Relaxed structures from a DFT study of an N dangling bond (backed by two Si) near the interface of Si3N4 on Si(001)

They can include metastable forms and reference structures, such as a clean host or a free molecule. Learned potentials proposed many of the starting structures, and made any amorphous part.

A reaction's end (H19N72Si163, net moment 1 μB), relaxed in r2SCAN:
254
Lattice="11.5491 0 0 0 11.5491 0 0.5542 0.4135 28.1478" pbc="T T T"
N 6.861 3.525 0.03
Si 6.564 8.944 0.043
N 11.402 5.023 0.09
N 6.56 10.633 0.123
H 0.109 5.986 0.271
N 4.038 3.931 0.467
N 4.159 0.218 0.573
Si 9.716 0.454 0.798
Si 9.923 4.553 0.977
Si 9.719 8.464 0.972
Si 2.479 3.456 1.145
Si 5.641 3.795 1.215
Si 2.55 11.515 1.238
Si 2.813 7.723 1.326
Si 5.648 11.41 1.412
Si 5.21 7.83 1.544
Si 9.967 2.366 2.216
Si 2.124 5.662 2.343
Si 9.768 6.386 2.374
Si 5.884 5.806 2.508
Si 9.63 10.202 2.483
Si 5.992 1.914 2.578
Si 2.163 9.635 2.576
Si 2.266 1.802 2.705
Si 5.716 9.674 2.929
Si 8.035 2.162 3.724
Si 0.182 6.055 3.7
Si 0.199 2.147 3.788
Si 7.872 6.05 3.771
Si 0.098 9.883 3.767
Si 3.964 5.772 3.888
Si 7.823 9.848 3.953
Si 4.144 1.93 4.055
Si 3.839 9.734 4.22
Si 0.18 4.109 5.109
Si 7.927 4.079 5.115
Si 0.164 7.926 5.141
Si 0.162 0.224 5.194
Si 7.891 0.271 5.224
Si 7.85 7.886 5.242
Si 4.044 3.927 5.301
Si 3.947 7.7 5.319
Si 4.003 0.122 5.494
Si 9.825 4.061 6.516
Si 9.806 0.182 6.6
Si 2.059 4.033 6.562
Si 6.018 4.033 6.559
Si 2.017 7.849 6.613
Si 5.928 7.84 6.601
Si 9.806 7.861 6.554
Si 2.009 0.204 6.687
Si 6.011 0.189 6.683
Si 9.808 2.153 7.916
Si 9.809 5.951 7.936
Si 5.974 2.15 7.98
Si 2.034 2.155 7.985
Si 2.049 5.934 7.958
Si 5.965 5.933 7.959
Si 2.063 9.771 7.974
Si 5.971 9.761 7.973
Si 9.802 9.772 7.951
Si 4.004 2.159 9.293
Si 7.906 2.154 9.318
Si 11.682 2.155 9.349
Si 11.706 5.935 9.337
Si 4.004 5.959 9.283
Si 7.884 5.952 9.313
Si 7.882 9.745 9.341
Si 4.017 9.782 9.3
Si 11.712 9.751 9.351
Si 4.011 0.191 10.595
Si 7.888 0.19 10.605
Si 11.71 0.181 10.627
Si 3.992 4.074 10.679
Si 7.876 4.071 10.716
Si 11.709 4.065 10.743
Si 7.872 7.824 10.739
Si 11.723 7.822 10.743
Si 4.016 7.854 10.688
Si 5.944 0.227 11.921
Si 2.097 0.212 11.957
Si 5.907 4.09 12.04
Si 9.795 11.681 11.972
Si 2.105 4.084 12.096
Si 9.792 4.078 12.095
Si 2.122 7.843 12.105
Si 5.915 7.833 12.094
Si 9.795 7.792 12.109
Si 5.872 2.131 13.31
Si 9.799 2.068 13.275
Si 2.067 9.86 13.324
Si 5.972 9.872 13.273
Si 2.13 2.108 13.358
Si 9.795 9.767 13.358
Si 2.151 5.949 13.582
Si 5.881 5.919 13.555
Si 9.805 5.927 13.594
Si 7.842 2.025 14.529
Si 11.715 2.047 14.612
Si 4.039 10.019 14.565
Si 7.857 9.741 14.675
Si 11.705 9.801 14.72
Si 4.015 2.196 14.789
Si 7.809 5.852 14.918
Si 11.783 5.962 14.966
Si 4.026 5.933 15.109
Si 7.805 11.72 15.917
Si 4.119 8.223 15.973
Si 11.631 11.747 16.034
Si 3.99 0.277 16.114
Si 7.854 3.747 16.073
Si 11.771 3.845 16.083
Si 7.771 7.871 16.149
Si 11.844 7.995 16.245
Si 4 3.813 16.566
H 9.616 9.787 17.142
Si 9.832 3.25 17.234
Si 9.57 0.688 17.349
Si 9.743 8.298 17.309
Si 2.36 8.683 17.401
Si 5.986 11.701 17.389
Si 1.982 11.789 17.4
Si 5.905 8.531 17.467
Si 6.159 3.219 17.644
Si 1.831 3.318 17.735
H 8.705 1.708 18.209
N 6.052 10.134 18.185
N 2.109 10.251 18.263
N 1.643 1.648 18.478
N 6.21 1.551 18.456
N 2.778 7.436 18.553
N 5.663 7.376 18.743
H 6.387 6.664 18.798
N 9.824 4.013 18.854
N 6.657 4.329 18.945
N 1.356 4.527 18.947
H 11.594 7.177 18.91
H 6.784 10.105 18.905
N 4.033 5.101 19.443
Si 4.188 6.835 19.413
Si 9.931 11.119 19.402
Si 1.365 7.333 19.549
N 11.137 9.863 19.454
Si 9.823 8.689 19.623
Si 8.239 4.049 19.659
Si 11.348 4.249 19.756
Si 1.248 10.145 19.798
Si 0.79 1.366 20.037
N 8.752 10.056 20.135
N 10.675 0.867 20.177
Si 6.409 1.681 20.213
Si 5.386 4.304 20.196
H 10.047 1.645 20.347
Si 2.486 4.895 20.27
N 7.832 2.602 20.604
N 1.649 8.733 20.557
N 5.117 2.711 20.714
N 0.508 2.918 20.65
N 1.757 6.332 20.826
N 1.59 11.535 20.81
H 4.006 10.249 20.871
N 9.296 7.739 20.992
H 6.128 8.653 21.044
N 8.405 5.027 21.078
N 4.169 7.173 21.19
N 10.962 5.057 21.269
N 5.993 0.555 21.503
Si 2.592 7.725 21.538
H 6.528 5.804 21.61
Si 8.35 9.198 21.608
N 5.797 5.107 21.673
Si 9.601 6.131 21.683
N 6.623 9.208 21.742
N 3.103 4.373 21.818
N 3.991 10.389 21.883
Si 11.254 3.473 22.039
Si 8.306 3.569 21.986
Si 4.893 1.792 22.16
Si 4.297 5.703 22.218
Si 2.658 11.47 22.23
Si 5.704 10.565 22.291
N 3.178 1.571 22.363
N 9.791 2.756 22.374
H 11.598 8.761 22.496
Si 2.513 3.103 22.836
H 11.033 11.551 22.801
N 11.314 7.963 23.052
N 2.42 8.073 23.123
N 0.828 3.032 23.212
N 8.968 9.523 23.237
N 9.297 6.4 23.419
N 8 3.793 23.701
N 5.447 2.026 23.818
Si 9.824 8.069 23.834
N 2.104 10.832 23.808
N 10.897 11.509 23.81
N 8.228 0.931 23.855
Si 9.113 2.4 23.898
N 4.225 5.941 23.921
Si 1.111 7.423 23.937
N 6.056 10.815 24.002
N 1.363 5.78 24.09
H 4.441 7.914 24.246
Si 9.233 11.067 24.178
Si 2.675 9.242 24.323
Si 6.594 0.873 24.444
N 3.086 3.521 24.377
H 0.599 5.265 24.519
Si 8.395 5.31 24.476
Si 2.83 5.196 24.747
N 4.309 8.815 24.697
Si 11.991 2.736 24.836
Si 0.804 11.531 24.775
N 7.048 6.289 24.886
Si 5.5 5.631 25.021
N 10.284 2.5 25.068
Si 4.471 2.788 25.07
N 1.412 8.426 25.332
Si 5.565 9.762 25.288
N 1.299 1.478 25.532
N 10.103 8.384 25.558
N 5.243 4.13 25.794
N 11.95 4.076 25.899
N 8.816 10.827 25.856
N 9.115 4.869 26.01
N 11.893 10.706 26.148
N 6.583 1 26.188
Si 10.31 3.71 26.248
N 3.93 1.722 26.314
N 6.989 8.831 26.282
Si 11.669 9.028 26.266
Si 6.775 7.067 26.444
Si 8.825 9.215 26.356
N 2.817 5.332 26.487
N 4.756 10.571 26.523
N 5.199 6.511 26.572
Si 2.31 1.71 26.939
Si 5.042 0.626 27.001
H 4.044 10.029 26.995
Si 8.008 11.93 27.03
Si 4.445 5.056 27.072
Si 1.418 4.569 27.158
H 10.269 3.247 27.632
Si 8.587 5.074 27.679
N 7.798 6.576 27.688
Si 12.002 11.07 27.826
N 9.04 1.323 27.898
N 2.059 3.175 27.937
H 2.986 8.321 28.044
N 11.607 9.241 28.032
N 2.041 11.877 27.994
H 7.752 2.97 28.122
H 8.39 7.305 28.076
N 8.846 8.995 28.066
